Relaxed structures from a DFT study of these cases:
- butanethiol adsorbed on Mo(110), with half a layer of O in threefold hollows (2×1)
- the reaction BuSH → SBu* + H* (by S-H scission, with the H going to the surface's O; BuSH = butanethiol) on Mo(110), with half a layer of O in threefold hollows (2×1)
- the reaction BuSH → SBu* + H* (by S-H scission, on the surface's metal atoms; BuSH = butanethiol) on Mo(110), with half a layer of O in threefold hollows (2×1)

They can include metastable forms and reference structures, such as a clean host or a free molecule. Learned potentials proposed many of the starting structures, and made any amorphous part.

A slab (C4H10Mo64O8S), relaxed in r2SCAN+rVV10 with the first 32 atoms held:
87
Lattice="10.8912 0 0 -3.6304 10.2683 0 0 0 30" pbc="T T F"
Mo 0.908 1.284 6
Mo 3.63 1.284 6
Mo 6.353 1.284 6
Mo 9.076 1.284 6
Mo 0 3.851 6
Mo 2.723 3.851 6
Mo 5.446 3.851 6
Mo 8.168 3.851 6
Mo -0.908 6.418 6
Mo 1.815 6.418 6
Mo 4.538 6.418 6
Mo 7.261 6.418 6
Mo -1.815 8.985 6
Mo 0.908 8.985 6
Mo 3.63 8.985 6
Mo 6.353 8.985 6
Mo 0 0 8.223
Mo 2.723 0 8.223
Mo 5.446 0 8.223
Mo 8.168 0 8.223
Mo -0.908 2.567 8.223
Mo 1.815 2.567 8.223
Mo 4.538 2.567 8.223
Mo 7.261 2.567 8.223
Mo -1.815 5.134 8.223
Mo 0.908 5.134 8.223
Mo 3.63 5.134 8.223
Mo 6.353 5.134 8.223
Mo -2.723 7.701 8.223
Mo 0 7.701 8.223
Mo 2.723 7.701 8.223
Mo 5.446 7.701 8.223
Mo 3.62 1.302 10.442
Mo 9.057 1.297 10.429
Mo 2.721 3.855 10.442
Mo 8.152 3.866 10.424
Mo 1.795 6.435 10.423
Mo 7.245 6.443 10.423
Mo 0.889 8.998 10.427
Mo 6.331 9.001 10.429
Mo 0.904 1.289 10.484
Mo 6.334 1.305 10.495
Mo -0.002 3.857 10.479
Mo 5.45 3.863 10.482
Mo -0.914 6.425 10.483
Mo 4.531 6.428 10.478
Mo -1.818 8.993 10.481
Mo 3.62 8.993 10.488
Mo 5.33 0.076 12.631
Mo 10.767 0.068 12.63
Mo 9.855 2.648 12.628
Mo 3.522 5.222 12.604
Mo 8.971 5.211 12.624
Mo 2.609 7.78 12.633
Mo 8.053 7.779 12.63
Mo 1.806 2.533 12.674
Mo 7.275 2.534 12.691
Mo 0.916 5.101 12.679
Mo 6.373 5.099 12.675
Mo 0.015 7.667 12.692
Mo 5.46 7.669 12.697
Mo -0.907 10.224 12.687
Mo 4.548 10.231 12.702
Mo 4.404 2.606 12.761
O 1.291 0.891 13.818
O 6.75 0.905 13.824
O 0.405 3.471 13.814
O -0.506 6.042 13.813
O 4.951 6.035 13.811
O -1.421 8.601 13.814
O 4.021 8.602 13.823
O 5.955 3.521 13.858
H 2.537 5.073 14.952
S 3.753 2.399 15.258
H 2.435 2.174 15.44
H 1.646 7.394 15.4
H 4.837 4.399 15.816
C 2.744 4.926 16.029
C 3.906 3.971 16.192
H 3.931 6.702 16.179
H 1.825 4.493 16.439
C 1.868 7.253 16.465
C 3.031 6.289 16.647
H 0.955 6.879 16.933
H 2.096 8.236 16.88
H 4.05 3.684 17.235
H 3.254 6.167 17.713

A slab (C4H10Mo64O8S), relaxed in r2SCAN+rVV10 with the first 32 atoms held:
87
Lattice="10.8912 0 0 -3.6304 10.2683 0 0 0 30" pbc="T T F"
Mo 0.908 1.284 6
Mo 3.63 1.284 6
Mo 6.353 1.284 6
Mo 9.076 1.284 6
Mo 0 3.851 6
Mo 2.723 3.851 6
Mo 5.446 3.851 6
Mo 8.168 3.851 6
Mo -0.908 6.418 6
Mo 1.815 6.418 6
Mo 4.538 6.418 6
Mo 7.261 6.418 6
Mo -1.815 8.985 6
Mo 0.908 8.985 6
Mo 3.63 8.985 6
Mo 6.353 8.985 6
Mo 0 0 8.223
Mo 2.723 0 8.223
Mo 5.446 0 8.223
Mo 8.168 0 8.223
Mo -0.908 2.567 8.223
Mo 1.815 2.567 8.223
Mo 4.538 2.567 8.223
Mo 7.261 2.567 8.223
Mo -1.815 5.134 8.223
Mo 0.908 5.134 8.223
Mo 3.63 5.134 8.223
Mo 6.353 5.134 8.223
Mo -2.723 7.701 8.223
Mo 0 7.701 8.223
Mo 2.723 7.701 8.223
Mo 5.446 7.701 8.223
Mo 9.06 1.299 10.423
Mo 2.701 3.868 10.421
Mo 8.153 3.878 10.423
Mo 1.798 6.435 10.43
Mo 7.236 6.425 10.423
Mo 6.333 8.993 10.416
Mo 0.909 1.286 10.481
Mo 3.621 1.28 10.462
Mo 6.362 1.301 10.48
Mo -0.008 3.861 10.48
Mo 5.438 3.86 10.475
Mo -0.909 6.431 10.48
Mo 4.528 6.426 10.485
Mo -1.83 8.986 10.47
Mo 0.883 9.011 10.458
Mo 3.612 9.007 10.495
Mo 10.781 0.079 12.617
Mo 4.432 2.687 12.597
Mo 9.879 2.659 12.619
Mo 3.523 5.217 12.631
Mo 8.966 5.212 12.633
Mo 2.623 7.786 12.641
Mo 8.051 7.786 12.604
Mo 5.374 0.045 12.736
Mo 1.816 2.549 12.682
Mo 7.284 2.53 12.678
Mo 0.926 5.114 12.69
Mo 6.37 5.1 12.696
Mo -0.006 7.663 12.693
Mo 5.461 7.662 12.694
Mo 4.572 10.238 12.69
Mo 2.74 0.004 12.787
O 1.235 0.936 13.825
O 0.404 3.496 13.814
O 5.871 3.467 13.822
O -0.508 6.037 13.816
O 4.934 6.035 13.824
O -1.463 8.537 13.835
O 4.051 8.607 13.828
O 6.883 0.944 13.86
S 4.15 0.163 14.847
H 3.204 2.878 14.978
H 2.59 5.211 15.621
H 0.386 9.36 15.671
H 5.428 1.918 15.78
C 3.373 2.575 16.028
C 4.453 1.514 16.06
H 2.417 2.17 16.373
H 4.723 4.193 16.417
C 2.71 4.916 16.67
C 3.766 3.827 16.802
H 4.531 1.019 17.029
H 1.735 4.575 17.024
H 2.989 5.81 17.229
H 3.921 3.576 17.858

A slab (C4H10Mo64O8S), relaxed in r2SCAN+rVV10 with the first 32 atoms held:
87
Lattice="10.8912 0 0 -3.6304 10.2683 0 0 0 30" pbc="T T F"
Mo 0.908 1.284 6
Mo 3.63 1.284 6
Mo 6.353 1.284 6
Mo 9.076 1.284 6
Mo 0 3.851 6
Mo 2.723 3.851 6
Mo 5.446 3.851 6
Mo 8.168 3.851 6
Mo -0.908 6.418 6
Mo 1.815 6.418 6
Mo 4.538 6.418 6
Mo 7.261 6.418 6
Mo -1.815 8.985 6
Mo 0.908 8.985 6
Mo 3.63 8.985 6
Mo 6.353 8.985 6
Mo 0 0 8.223
Mo 2.723 0 8.223
Mo 5.446 0 8.223
Mo 8.168 0 8.223
Mo -0.908 2.567 8.223
Mo 1.815 2.567 8.223
Mo 4.538 2.567 8.223
Mo 7.261 2.567 8.223
Mo -1.815 5.134 8.223
Mo 0.908 5.134 8.223
Mo 3.63 5.134 8.223
Mo 6.353 5.134 8.223
Mo -2.723 7.701 8.223
Mo 0 7.701 8.223
Mo 2.723 7.701 8.223
Mo 5.446 7.701 8.223
Mo 9.06 1.294 10.404
Mo 8.152 3.864 10.412
Mo 1.806 6.433 10.436
Mo 7.242 6.438 10.42
Mo 0.887 9.006 10.43
Mo 6.332 9.005 10.417
Mo 0.896 1.281 10.465
Mo 3.607 1.299 10.455
Mo 6.34 1.293 10.487
Mo 0.004 3.853 10.473
Mo 2.722 3.859 10.473
Mo 5.425 3.874 10.508
Mo -0.92 6.431 10.471
Mo 4.537 6.437 10.474
Mo -1.823 8.992 10.48
Mo 3.627 8.997 10.476
Mo 10.776 0.091 12.611
Mo 9.873 2.647 12.596
Mo 8.943 5.227 12.611
Mo 2.596 7.787 12.637
Mo 8.053 7.783 12.629
Mo 5.343 0.088 12.651
Mo 7.305 2.525 12.671
Mo 1.802 2.555 12.748
Mo 4.497 2.603 12.727
Mo 0.834 5.124 12.659
Mo 6.364 5.103 12.676
Mo 3.482 5.209 12.749
Mo -0.004 7.696 12.688
Mo 5.451 7.656 12.674
Mo 4.553 10.22 12.685
Mo -0.908 10.254 12.703
O 1.273 0.87 13.833
O 6.769 0.9 13.818
O 0.307 3.495 13.806
O -0.544 6.077 13.807
H 2.336 6.205 13.798
O -1.441 8.623 13.81
O 4.041 8.612 13.814
O 6.015 3.475 13.852
O 5.066 6.076 13.862
S 3.248 3.543 14.53
H 5.103 3.605 16.01
C 4.03 3.675 16.196
H 3.92 5.811 16.186
H 3.689 2.801 16.754
C 3.63 4.987 16.844
H 2.542 5.029 16.954
H 5.384 5.108 18.083
C 4.297 5.161 18.207
H 4.206 7.325 18.218
H 4.017 4.33 18.862
C 3.914 6.486 18.852
H 2.835 6.548 19.007
H 4.4 6.612 19.821

A slab (C4H10Mo64O8S), relaxed in r2SCAN+rVV10 with the first 32 atoms held:
87
Lattice="10.8912 0 0 -3.6304 10.2683 0 0 0 30" pbc="T T F"
Mo 0.908 1.284 6
Mo 3.63 1.284 6
Mo 6.353 1.284 6
Mo 9.076 1.284 6
Mo 0 3.851 6
Mo 2.723 3.851 6
Mo 5.446 3.851 6
Mo 8.168 3.851 6
Mo -0.908 6.418 6
Mo 1.815 6.418 6
Mo 4.538 6.418 6
Mo 7.261 6.418 6
Mo -1.815 8.985 6
Mo 0.908 8.985 6
Mo 3.63 8.985 6
Mo 6.353 8.985 6
Mo 0 0 8.223
Mo 2.723 0 8.223
Mo 5.446 0 8.223
Mo 8.168 0 8.223
Mo -0.908 2.567 8.223
Mo 1.815 2.567 8.223
Mo 4.538 2.567 8.223
Mo 7.261 2.567 8.223
Mo -1.815 5.134 8.223
Mo 0.908 5.134 8.223
Mo 3.63 5.134 8.223
Mo 6.353 5.134 8.223
Mo -2.723 7.701 8.223
Mo 0 7.701 8.223
Mo 2.723 7.701 8.223
Mo 5.446 7.701 8.223
Mo 3.613 1.296 10.429
Mo 9.055 1.298 10.43
Mo 2.712 3.869 10.439
Mo 8.148 3.863 10.426
Mo 1.813 6.424 10.442
Mo 7.244 6.435 10.423
Mo 0.888 8.999 10.425
Mo 6.335 9.01 10.424
Mo 0.902 1.291 10.479
Mo 6.341 1.291 10.488
Mo -0.009 3.857 10.477
Mo 5.426 3.873 10.492
Mo -0.914 6.426 10.477
Mo 4.54 6.432 10.483
Mo -1.821 8.994 10.482
Mo 3.622 8.996 10.483
Mo 5.332 0.076 12.637
Mo 10.775 0.079 12.63
Mo 9.857 2.646 12.629
Mo 4.415 2.655 12.629
Mo 8.95 5.218 12.628
Mo 2.614 7.79 12.614
Mo 8.063 7.782 12.62
Mo 1.81 2.527 12.677
Mo 7.271 2.533 12.694
Mo 0.885 5.095 12.655
Mo 6.368 5.107 12.682
Mo 0.016 7.669 12.693
Mo 5.461 7.669 12.678
Mo -0.891 10.232 12.691
Mo 4.551 10.24 12.701
Mo 3.488 5.166 12.769
O 1.304 0.901 13.811
O 6.737 0.909 13.823
O 0.396 3.466 13.817
O 5.859 3.477 13.824
O -0.502 6.038 13.813
O -1.419 8.609 13.812
O 4.032 8.609 13.808
O 5.058 6.088 13.857
H 3.45 2.503 15.043
S 2.789 5.327 15.255
H 1.654 4.619 15.447
H 4.174 0.132 15.498
H 4.902 4.47 15.832
H 5.631 2.093 16.114
C 3.595 2.761 16.108
C 3.912 4.236 16.226
C 4.37 0.4 16.543
H 2.638 2.533 16.592
C 4.709 1.879 16.663
H 1.562 10.042 16.89
H 3.473 0.143 17.112
H 3.85 4.586 17.258
H 4.895 2.138 17.712

A slab (C4H10Mo64O8S), relaxed in r2SCAN+rVV10 with the first 32 atoms held:
87
Lattice="10.8912 0 0 -3.6304 10.2683 0 0 0 30" pbc="T T F"
Mo 0.908 1.284 6
Mo 3.63 1.284 6
Mo 6.353 1.284 6
Mo 9.076 1.284 6
Mo 0 3.851 6
Mo 2.723 3.851 6
Mo 5.446 3.851 6
Mo 8.168 3.851 6
Mo -0.908 6.418 6
Mo 1.815 6.418 6
Mo 4.538 6.418 6
Mo 7.261 6.418 6
Mo -1.815 8.985 6
Mo 0.908 8.985 6
Mo 3.63 8.985 6
Mo 6.353 8.985 6
Mo 0 0 8.223
Mo 2.723 0 8.223
Mo 5.446 0 8.223
Mo 8.168 0 8.223
Mo -0.908 2.567 8.223
Mo 1.815 2.567 8.223
Mo 4.538 2.567 8.223
Mo 7.261 2.567 8.223
Mo -1.815 5.134 8.223
Mo 0.908 5.134 8.223
Mo 3.63 5.134 8.223
Mo 6.353 5.134 8.223
Mo -2.723 7.701 8.223
Mo 0 7.701 8.223
Mo 2.723 7.701 8.223
Mo 5.446 7.701 8.223
Mo 3.608 1.297 10.428
Mo 9.059 1.297 10.429
Mo 2.704 3.862 10.424
Mo 8.155 3.871 10.442
Mo 1.799 6.434 10.422
Mo 7.257 6.422 10.447
Mo 0.891 9.011 10.424
Mo 6.333 9.001 10.423
Mo 0.898 1.29 10.489
Mo 6.35 1.292 10.479
Mo -0.019 3.87 10.494
Mo 5.439 3.857 10.483
Mo -0.902 6.432 10.48
Mo 4.537 6.422 10.48
Mo -1.821 8.997 10.479
Mo 3.625 8.992 10.483
Mo 5.329 0.076 12.631
Mo 10.779 0.075 12.64
Mo 4.41 2.634 12.625
Mo 9.866 2.652 12.632
Mo 3.506 5.215 12.624
Mo 2.622 7.779 12.621
Mo 8.059 7.8 12.602
Mo 1.825 2.528 12.698
Mo 7.256 2.528 12.679
Mo 0.928 5.103 12.683
Mo 6.345 5.104 12.696
Mo 0.017 7.668 12.676
Mo 5.461 7.671 12.695
Mo -0.896 10.232 12.704
Mo 4.554 10.235 12.689
Mo 8.954 5.18 12.755
O 1.292 0.904 13.828
O 6.75 0.901 13.811
O 5.821 3.449 13.808
O 0.412 3.475 13.828
O 4.92 6.045 13.811
O -1.413 8.594 13.819
O 4.028 8.614 13.813
O -0.382 6.083 13.853
H 8.802 2.496 15.018
S 8.046 5.271 15.17
H 9.599 0.158 15.491
H 8.591 6.467 15.472
H -0.681 4.457 15.817
C 8.864 2.779 16.085
C 9.206 4.25 16.187
H 0.005 2.129 16.301
H 7.87 2.578 16.495
C 9.613 0.418 16.556
C 9.92 1.897 16.741
H 8.635 0.154 16.963
H 6.737 10.06 17.034
H 9.099 4.618 17.209
H 9.987 2.139 17.808

A slab (C4H10Mo64O8S), relaxed in r2SCAN+rVV10 with the first 32 atoms held:
87
Lattice="10.8912 0 0 -3.6304 10.2683 0 0 0 30" pbc="T T F"
Mo 0.908 1.284 6
Mo 3.63 1.284 6
Mo 6.353 1.284 6
Mo 9.076 1.284 6
Mo 0 3.851 6
Mo 2.723 3.851 6
Mo 5.446 3.851 6
Mo 8.168 3.851 6
Mo -0.908 6.418 6
Mo 1.815 6.418 6
Mo 4.538 6.418 6
Mo 7.261 6.418 6
Mo -1.815 8.985 6
Mo 0.908 8.985 6
Mo 3.63 8.985 6
Mo 6.353 8.985 6
Mo 0 0 8.223
Mo 2.723 0 8.223
Mo 5.446 0 8.223
Mo 8.168 0 8.223
Mo -0.908 2.567 8.223
Mo 1.815 2.567 8.223
Mo 4.538 2.567 8.223
Mo 7.261 2.567 8.223
Mo -1.815 5.134 8.223
Mo 0.908 5.134 8.223
Mo 3.63 5.134 8.223
Mo 6.353 5.134 8.223
Mo -2.723 7.701 8.223
Mo 0 7.701 8.223
Mo 2.723 7.701 8.223
Mo 5.446 7.701 8.223
Mo 3.614 1.308 10.424
Mo 9.054 1.302 10.422
Mo 2.7 3.866 10.427
Mo 8.15 3.865 10.43
Mo 1.796 6.434 10.429
Mo 7.25 6.434 10.442
Mo 0.89 9.001 10.425
Mo 6.35 8.987 10.441
Mo 0.901 1.294 10.476
Mo 6.346 1.292 10.483
Mo -0.01 3.86 10.487
Mo 5.441 3.858 10.479
Mo -0.926 6.439 10.495
Mo 4.532 6.421 10.481
Mo -1.813 8.998 10.486
Mo 3.63 8.991 10.48
Mo 5.341 0.078 12.625
Mo 10.784 0.098 12.594
Mo 4.424 2.647 12.628
Mo 9.871 2.646 12.634
Mo 3.504 5.207 12.623
Mo 8.958 5.218 12.639
Mo 2.598 7.79 12.626
Mo 1.83 2.54 12.695
Mo 7.279 2.533 12.698
Mo 0.915 5.102 12.699
Mo 6.352 5.089 12.687
Mo 0.011 7.674 12.695
Mo 5.44 7.673 12.675
Mo -0.89 10.233 12.68
Mo 4.546 10.239 12.683
Mo 8.043 7.734 12.756
O 1.32 0.91 13.804
O 6.754 0.907 13.82
O 0.386 3.474 13.818
O 5.839 3.466 13.815
O -0.506 6.044 13.825
O 4.915 6.013 13.817
O 4.042 8.61 13.82
O -1.322 8.656 13.859
H 6.349 9.967 14.93
S 7.188 7.728 15.211
H 5.966 7.15 15.268
C 6.68 9.384 15.806
H 8.419 0.977 16.21
H -3.303 9.853 16.187
H 4.717 8.761 16.383
C 5.548 9.331 16.813
C 8.693 0.473 17.143
H 9.513 1.051 17.582
H 3.027 10.191 17.63
H 5.869 8.811 17.722
C 7.495 0.46 18.081
H 7.159 1.474 18.303
H 4.107 10.24 19.028

A slab (C4H10Mo64O8S), relaxed in r2SCAN+rVV10 with the first 32 atoms held:
87
Lattice="10.8912 0 0 -3.6304 10.2683 0 0 0 30" pbc="T T F"
Mo 0.908 1.284 6
Mo 3.63 1.284 6
Mo 6.353 1.284 6
Mo 9.076 1.284 6
Mo 0 3.851 6
Mo 2.723 3.851 6
Mo 5.446 3.851 6
Mo 8.168 3.851 6
Mo -0.908 6.418 6
Mo 1.815 6.418 6
Mo 4.538 6.418 6
Mo 7.261 6.418 6
Mo -1.815 8.985 6
Mo 0.908 8.985 6
Mo 3.63 8.985 6
Mo 6.353 8.985 6
Mo 0 0 8.223
Mo 2.723 0 8.223
Mo 5.446 0 8.223
Mo 8.168 0 8.223
Mo -0.908 2.567 8.223
Mo 1.815 2.567 8.223
Mo 4.538 2.567 8.223
Mo 7.261 2.567 8.223
Mo -1.815 5.134 8.223
Mo 0.908 5.134 8.223
Mo 3.63 5.134 8.223
Mo 6.353 5.134 8.223
Mo -2.723 7.701 8.223
Mo 0 7.701 8.223
Mo 2.723 7.701 8.223
Mo 5.446 7.701 8.223
Mo 9.055 1.301 10.417
Mo 2.711 3.864 10.432
Mo 8.15 3.872 10.422
Mo 1.801 6.437 10.44
Mo 7.246 6.434 10.413
Mo -1.832 8.978 10.45
Mo 6.334 8.99 10.403
Mo 0.907 1.288 10.475
Mo 3.622 1.292 10.458
Mo 6.339 1.305 10.509
Mo -0.006 3.86 10.481
Mo 5.451 3.874 10.463
Mo -0.915 6.421 10.477
Mo 4.531 6.424 10.482
Mo 0.88 9.001 10.46
Mo 3.615 8.992 10.491
Mo 10.769 0.07 12.596
Mo 9.858 2.66 12.625
Mo 3.525 5.193 12.641
Mo 8.975 5.232 12.621
Mo 8.068 7.81 12.599
Mo 2.678 0.001 12.738
Mo 5.394 0.051 12.73
Mo 7.272 2.524 12.685
Mo 1.776 2.577 12.679
Mo 4.397 2.668 12.685
Mo 0.924 5.124 12.701
Mo 6.373 5.093 12.677
Mo -0.019 7.693 12.703
Mo 5.47 7.658 12.678
Mo 2.641 7.78 12.672
Mo 4.572 10.23 12.673
O 1.18 0.953 13.798
O 0.37 3.509 13.818
O 5.925 3.515 13.839
O -0.518 6.035 13.821
O 4.932 6.03 13.805
H 1.445 8.604 13.831
O 4.113 8.596 13.828
O 6.922 0.914 13.873
O -1.442 8.578 13.85
S 4.072 1.029 14.456
H 2.667 3.014 15.751
C 4.434 0.944 16.257
H 5.291 1.605 16.403
H 1.1 10.18 16.447
H 2.364 0.711 16.766
C 2.798 2.824 16.822
C 3.198 1.368 17.035
H 3.615 3.476 17.148
H 0.68 2.572 17.172
H 1.244 4.226 17.389
C 1.507 3.179 17.544
H 3.405 1.193 18.097
H 1.594 3.008 18.62

A slab (Mo64O8), relaxed in r2SCAN+rVV10 with the first 32 atoms held:
72
Lattice="10.8912 0 0 -3.6304 10.2683 0 0 0 30" pbc="T T F"
Mo 0.908 1.284 6
Mo 3.63 1.284 6
Mo 6.353 1.284 6
Mo 9.076 1.284 6
Mo 0 3.851 6
Mo 2.723 3.851 6
Mo 5.446 3.851 6
Mo 8.168 3.851 6
Mo -0.908 6.418 6
Mo 1.815 6.418 6
Mo 4.538 6.418 6
Mo 7.261 6.418 6
Mo -1.815 8.985 6
Mo 0.908 8.985 6
Mo 3.63 8.985 6
Mo 6.353 8.985 6
Mo 0 0 8.223
Mo 2.723 0 8.223
Mo 5.446 0 8.223
Mo 8.168 0 8.223
Mo -0.908 2.567 8.223
Mo 1.815 2.567 8.223
Mo 4.538 2.567 8.223
Mo 7.261 2.567 8.223
Mo -1.815 5.134 8.223
Mo 0.908 5.134 8.223
Mo 3.63 5.134 8.223
Mo 6.353 5.134 8.223
Mo -2.723 7.701 8.223
Mo 0 7.701 8.223
Mo 2.723 7.701 8.223
Mo 5.446 7.701 8.223
Mo 3.612 1.298 10.43
Mo 9.057 1.298 10.431
Mo 2.704 3.865 10.431
Mo 8.149 3.865 10.43
Mo 1.796 6.432 10.43
Mo 7.242 6.432 10.431
Mo 0.889 8.999 10.431
Mo 6.334 8.999 10.43
Mo 0.902 1.291 10.485
Mo 6.348 1.291 10.484
Mo -0.005 3.858 10.485
Mo 5.44 3.858 10.484
Mo -0.913 6.425 10.485
Mo 4.532 6.425 10.484
Mo -1.821 8.992 10.484
Mo 3.625 8.992 10.484
Mo 5.336 0.081 12.631
Mo 10.782 0.078 12.631
Mo 4.429 2.647 12.631
Mo 9.874 2.648 12.631
Mo 3.521 5.215 12.631
Mo 8.967 5.213 12.631
Mo 2.613 7.781 12.631
Mo 8.058 7.782 12.631
Mo 1.834 2.538 12.699
Mo 7.28 2.538 12.698
Mo 0.927 5.105 12.699
Mo 6.372 5.105 12.698
Mo 0.019 7.672 12.698
Mo 5.464 7.672 12.698
Mo -0.889 10.239 12.698
Mo 4.557 10.239 12.698
O 1.302 0.915 13.81
O 6.749 0.915 13.81
O 0.397 3.482 13.81
O 5.841 3.482 13.81
O -0.513 6.049 13.81
O 4.934 6.049 13.81
O -1.419 8.616 13.81
O 4.025 8.616 13.81

A slab (C4H10Mo64O8S), relaxed in r2SCAN+rVV10 with the first 32 atoms held:
87
Lattice="10.8912 0 0 -3.6304 10.2683 0 0 0 30" pbc="T T F"
Mo 0.908 1.284 6
Mo 3.63 1.284 6
Mo 6.353 1.284 6
Mo 9.076 1.284 6
Mo 0 3.851 6
Mo 2.723 3.851 6
Mo 5.446 3.851 6
Mo 8.168 3.851 6
Mo -0.908 6.418 6
Mo 1.815 6.418 6
Mo 4.538 6.418 6
Mo 7.261 6.418 6
Mo -1.815 8.985 6
Mo 0.908 8.985 6
Mo 3.63 8.985 6
Mo 6.353 8.985 6
Mo 0 0 8.223
Mo 2.723 0 8.223
Mo 5.446 0 8.223
Mo 8.168 0 8.223
Mo -0.908 2.567 8.223
Mo 1.815 2.567 8.223
Mo 4.538 2.567 8.223
Mo 7.261 2.567 8.223
Mo -1.815 5.134 8.223
Mo 0.908 5.134 8.223
Mo 3.63 5.134 8.223
Mo 6.353 5.134 8.223
Mo -2.723 7.701 8.223
Mo 0 7.701 8.223
Mo 2.723 7.701 8.223
Mo 5.446 7.701 8.223
Mo 3.608 1.296 10.414
Mo 9.059 1.301 10.435
Mo 5.423 3.842 10.449
Mo 2.699 3.859 10.405
Mo 1.795 6.435 10.416
Mo 0.898 9.011 10.418
Mo 6.346 8.995 10.438
Mo 0.902 1.288 10.48
Mo 6.348 1.29 10.48
Mo -0.018 3.866 10.489
Mo 8.14 3.867 10.451
Mo -0.917 6.437 10.513
Mo 4.542 6.419 10.473
Mo 7.256 6.427 10.465
Mo -1.821 8.998 10.477
Mo 3.626 8.994 10.479
Mo 5.349 0.096 12.629
Mo 10.785 0.063 12.636
Mo 4.427 2.663 12.596
Mo 9.879 2.666 12.64
Mo 3.5 5.216 12.599
Mo 2.606 7.798 12.62
Mo 1.83 2.529 12.684
Mo 7.259 2.546 12.695
Mo 0.963 5.089 12.675
Mo 6.343 5.116 12.746
Mo 8.993 5.17 12.714
Mo 0.022 7.694 12.661
Mo 5.419 7.694 12.678
Mo 8.045 7.786 12.701
Mo -0.884 10.235 12.68
Mo 4.566 10.252 12.699
O 1.314 0.905 13.805
O 6.756 0.918 13.816
O 5.81 3.422 13.839
O 0.435 3.475 13.831
O 4.831 6.063 13.794
O -1.307 8.65 13.841
O 4.019 8.637 13.815
O -0.293 6.05 14.029
S 7.691 6.031 14.552
H -0.277 6.062 14.992
H 9.334 3.751 15.472
H 7.651 3.279 15.651
C 8.459 3.843 16.127
C 8.052 5.298 16.226
H 10.108 1.697 16.647
H -2.065 5.929 16.674
H 8.432 1.175 16.813
H 7.13 5.438 16.793
C 9.225 1.758 17.288
C 8.792 3.208 17.474
H -1.303 3.778 17.963
H 7.918 3.26 18.132
H 9.467 1.286 18.241
